Relaxed surfaces of PoSe2As2 (R-3m)

Miller indices refer to the conventional cell with roughly a = 3.9 Å, c = 29.8 Å. A slab's termination, or an adsorbate's site, needn't be the most stable one. Unless it was free, the lattice is the bulk crystal's, which may come from another functional.

A (0001) slab (4 As, 2 Po and 4 Se atoms), relaxed in r2SCAN+D4 with the first 4 atoms held:
10
Lattice="3.9091 0 0 -1.9545 3.3854 0 0 0 31.6298" pbc="T T F"
Po 0 0 12.762
Se 1.955 1.128 14.52
As 0 2.257 17.11
As 0 0 18.373
As 0 0 7.116
As 1.955 1.128 8.39
Se 0 2.257 11.005
Se 1.955 1.128 21.006
Po 0 2.257 22.765
Se 0 0 24.505

A (10-17) slab (24 As, 12 Po and 24 Se atoms), relaxed in r2SCAN+D4:
60
Lattice="7.8182 0 0 -1.9545 12.7119 0 0 0 30.2144" pbc="T T F"
Se 0.032 1.442 7.291
Se 3.945 2.401 7.457
As -0.892 7.1 7.919
As 4.642 7.135 7.914
Po 5.94 11.461 7.941
Po 5.84 1.918 9.357
Po 2.044 1.976 9.357
Se 3.718 11.833 9.359
Se 0.269 11.887 9.43
As -0.247 8.878 9.46
As 4.07 8.878 9.505
Se 1.948 4.857 10.212
Se 5.914 4.844 10.273
As 1.923 8.368 10.872
As 5.85 8.446 11.18
Se 3.932 1.523 11.432
Se 0.035 1.465 11.525
As 1.944 10.672 11.899
As 5.861 10.785 12.011
Po 0.008 4.124 12.185
Po 3.926 4.281 12.189
Se 3.872 7.038 13.143
Se 0.028 7.013 13.15
As 0.003 10.403 13.583
As 3.896 10.402 13.574
Se 1.993 3.549 14.227
Se 5.853 3.589 14.194
As 1.974 0.096 14.301
As 5.843 0.092 14.269
Po 1.93 6.279 15.119
Po 5.888 6.343 15.096
As 1.975 12.53 15.945
As 5.845 12.526 15.914
Se 1.965 9.033 16.021
Se 5.825 9.073 15.987
As -0.003 2.219 16.631
As 3.922 2.22 16.641
Se -0.028 5.609 17.064
Se 3.946 5.584 17.071
Po 3.892 8.341 18.026
Po -0.008 8.498 18.03
As 1.957 1.837 18.204
As 5.874 1.95 18.315
Se -0.035 11.157 18.69
Se 3.886 11.099 18.783
As 1.969 4.176 19.034
As 5.895 4.254 19.343
Se 1.905 7.778 19.942
Se 5.87 7.765 20.003
As 3.748 3.744 20.709
Se 7.549 0.735 20.785
As 0.247 3.744 20.755
Se 4.1 0.789 20.855
Po 5.774 10.646 20.858
Po 1.978 10.704 20.858
Po 1.878 1.161 22.273
As 0.892 5.522 22.296
As 3.176 5.487 22.301
Se 3.873 10.221 22.757
Se -0.032 11.18 22.923

A (01-18) slab (12 As, 6 Po and 12 Se atoms), relaxed in r2SCAN+D4 with the first 10 atoms held:
30
Lattice="3.9091 0 0 0 13.4422 0 0 0 28.4468" pbc="T T F"
Se 0 8.909 12.167
Po 1.955 10.969 12.511
Se 0 13.03 12.856
As 1.955 2.264 13.759
As 0 3.959 13.772
Se 1.955 6.635 14.675
Po 0 8.696 15.02
Se 1.955 10.757 15.365
As 1.955 1.685 16.28
As 0 13.433 16.268
Se 0 0.72 7.187
Po 1.955 2.859 7.75
Se 0 4.807 7.886
As 1.955 7.063 9.372
Se 1.955 11.436 9.515
As 0 8.657 9.602
Po 0 13.428 9.849
Se 1.955 2.101 10.428
As 0 4.544 11.36
As 1.955 6.15 11.667
Se 0 4.262 17.308
Po 1.955 6.256 17.783
Se 0 8.456 18.243
As 1.955 11.297 18.406
As 0 12.924 18.7
Se 1.955 1.618 19.958
Po 0 3.566 20.211
Se 1.955 5.721 20.521
As 0 8.886 20.641
As 1.955 10.53 20.743

A (01-18) slab (12 As, 6 Po and 12 Se atoms), relaxed in r2SCAN+D4 with the first 10 atoms held:
30
Lattice="3.9091 0 0 0 13.4422 0 0 0 28.4468" pbc="T T F"
Se 0 8.909 12.167
Po 1.955 10.969 12.511
Se 0 13.03 12.856
As 1.955 2.264 13.759
As 0 3.959 13.772
Se 1.955 6.635 14.675
Po 0 8.696 15.02
Se 1.955 10.757 15.365
As 1.955 1.685 16.28
As 0 13.433 16.268
Se 0 0.691 7.182
Po 1.955 2.834 7.729
Se 0 4.779 7.845
As 1.955 7.047 9.367
Se 1.955 11.423 9.526
As 0 8.633 9.586
Po 0 13.422 9.853
Se 1.955 2.092 10.417
As 0 4.533 11.352
As 1.955 6.135 11.664
Se 0 4.233 17.212
Po 1.955 6.148 17.785
Se 0 8.401 18.239
As 1.955 11.291 18.407
As 0 12.921 18.697
Se 1.955 1.524 20.338
Po 0 3.46 20.366
Se 1.955 5.651 20.494
As 0 8.86 20.615
As 1.955 10.509 20.736

A (01-12) slab (20 As, 10 Po and 20 Se atoms), relaxed in r2SCAN+D4 with the first 20 atoms held:
50
Lattice="7.8182 0 0 0 10.2122 0 0 0 30.8083" pbc="T T F"
As 0 3.243 12.513
As 3.909 3.243 12.513
Se 1.955 0.468 13.041
Se 5.864 0.468 13.041
Po 0 8.716 13.753
Po 3.909 8.716 13.753
Se 1.955 6.751 14.465
Se 5.864 6.751 14.465
As 0 3.977 14.993
As 3.909 3.977 14.993
As 1.955 2.495 15.815
As 5.864 2.495 15.815
Se 0 9.932 16.343
Se 3.909 9.932 16.343
Po 1.955 7.968 17.055
Po 5.864 7.968 17.055
Se 0 6.003 17.767
Se 3.909 6.003 17.767
As 1.955 3.228 18.295
As 5.864 3.228 18.295
Po 0 9.587 6.317
Se 2.03 8.522 7.512
Se 5.787 8.522 7.512
As 0 6.041 9.016
As 3.909 5.989 9.01
Se 0 1.428 9.379
Se 3.909 1.483 9.438
As 1.945 4.487 9.59
As 5.873 4.487 9.587
Po 1.962 9.846 10.001
Po 5.856 9.845 10.001
Se 3.91 7.641 10.812
Se 0 7.636 10.855
As 1.955 4.81 12.018
As 5.863 4.808 12.015
As 0 1.664 18.793
As 3.909 1.661 18.791
Se 1.954 9.043 19.996
Se 5.864 9.048 19.953
Po 0.008 6.838 20.807
Po 3.901 6.837 20.807
As 3.919 1.984 21.218
As 7.809 1.984 21.222
Se 1.955 4.988 21.37
Se 5.864 5.043 21.429
As 5.864 0.43 21.793
As 1.955 0.483 21.798
Se 0.076 8.161 23.296
Se 3.834 8.162 23.296
Po 5.864 7.096 24.491
